Relaxed crystal structures

Ir2MnGa (R-3m), relaxed in r2SCAN:
{"group": "R-3m", "cell": {"a": 2.807, "c": 24.859}, "sites": [["Mn", "3a", 0, 0, 0], ["Ga", "3b", 0, 0, 0.5], ["Ir", "6c", 0, 0, 0.2493]]}

Mn4Ir3Ga (Pmmm), relaxed in r2SCAN:
{"group": "Pmmm", "cell": {"a": 3.59, "b": 3.958, "c": 7.833}, "sites": [["Mn", "1b", 0.5, 0, 0], ["Mn", "1e", 0, 0.5, 0], ["Mn", "2t", 0.5, 0.5, 0.2479], ["Ir", "2q", 0, 0, 0.2408], ["Ga", "1d", 0.5, 0, 0.5], ["Ir", "1g", 0, 0.5, 0.5]]}

Ir2MnGa (P4/mmm), relaxed in r2SCAN:
{"group": "P4/mmm", "cell": {"a": 4.262, "c": 3.055}, "sites": [["Mn", "1a", 0, 0, 0], ["Ga", "1c", 0.5, 0.5, 0], ["Ir", "2e", 0, 0.5, 0.5]]}

Mn4IrGa (Amm2), relaxed in r2SCAN:
{"group": "Amm2", "cell": {"a": 3.779, "b": 3.804, "c": 11.72}, "sites": [["Mn", "2b", 0.5, 0, 0], ["Mn", "2a", 0, 0, 0.5058], ["Mn", "2b", 0.5, 0, 0.666], ["Mn", "2b", 0.5, 0, 0.329], ["Ir", "2a", 0, 0, 0.1655], ["Ga", "2a", 0, 0, 0.8337]]}
